Relaxed surfaces of SnGeSe2 (Pmc21)

Miller indices refer to the conventional cell with roughly a = 4.0 Å, b = 4.7 Å, c = 11.4 Å. A slab's termination, or an adsorbate's site, needn't be the most stable one. Unless it was free, the lattice is the bulk crystal's, which may come from another functional.

A (001) slab (2 Ge, 4 Se and 2 Sn atoms), relaxed in r2SCAN+rVV10 with the first 4 atoms held:
8
Lattice="3.9509 0 0 0 4.5804 0 0 0 22.8198" pbc="T T F"
Se 1.975 3.347 9.623
Sn 0 0.62 10.087
Ge 1.975 1.723 12.733
Se 0 3.385 12.93
Ge 1.975 2.84 7.15
Se 0 1.169 7.384
Se 1.975 1.206 15.234
Sn 0 3.914 15.596

A (010) slab (6 Ge, 12 Se and 6 Sn atoms), relaxed in r2SCAN+rVV10:
24
Lattice="3.9509 0 0 0 11.1865 0 0 0 29.2614" pbc="T T F"
Sn 0 5.032 7.558
Se 0 2.676 8.902
Se 1.975 6.031 9.129
Ge 1.975 8.606 9.513
Ge 1.975 2.952 10.567
Se 1.975 0.474 10.998
Se 0 8.345 11.15
Sn 0 5.525 11.787
Sn 0 0.03 12.843
Se 0 2.766 13.545
Se 1.975 6.059 13.602
Ge 1.975 8.55 14.056
Ge 1.975 2.957 15.206
Se 1.975 0.466 15.66
Se 0 8.36 15.716
Sn 0 5.623 16.419
Sn 0 11.118 17.474
Se 0 2.751 18.111
Se 1.975 6.068 18.264
Ge 1.975 8.545 18.694
Ge 1.975 3.013 19.748
Se 1.975 0.438 20.132
Se 0 8.269 20.36
Sn 0 10.625 21.703

A (012) slab (6 Ge, 12 Se and 6 Sn atoms), relaxed in r2SCAN+rVV10 with the first 8 atoms held:
24
Lattice="3.9509 0 0 0 14.4588 0 0 0 23.4918" pbc="T T F"
Se 1.975 11.148 10.684
Se 0 14.456 11.114
Ge 1.975 7.713 11.398
Sn 0 3.948 11.452
Ge 1.975 1.202 12.276
Sn 0 11.964 12.412
Se 1.975 5.481 12.592
Se 0 8.614 12.808
Se 1.975 8.221 7.176
Se 0 11.562 7.495
Ge 1.975 5.741 7.847
Sn 0 1.025 8.474
Ge 1.975 12.693 8.685
Sn 0 9.114 8.823
Se 1.975 2.71 9.142
Se 0 5.969 9.517
Se 1.975 13.934 14.146
Se 0 2.897 14.571
Ge 1.975 4.44 15.03
Ge 1.975 10.737 15.001
Sn 0 7.115 15.075
Sn 0 14.352 15.973
Se 1.975 8.528 16.275
Se 0 11.592 16.43
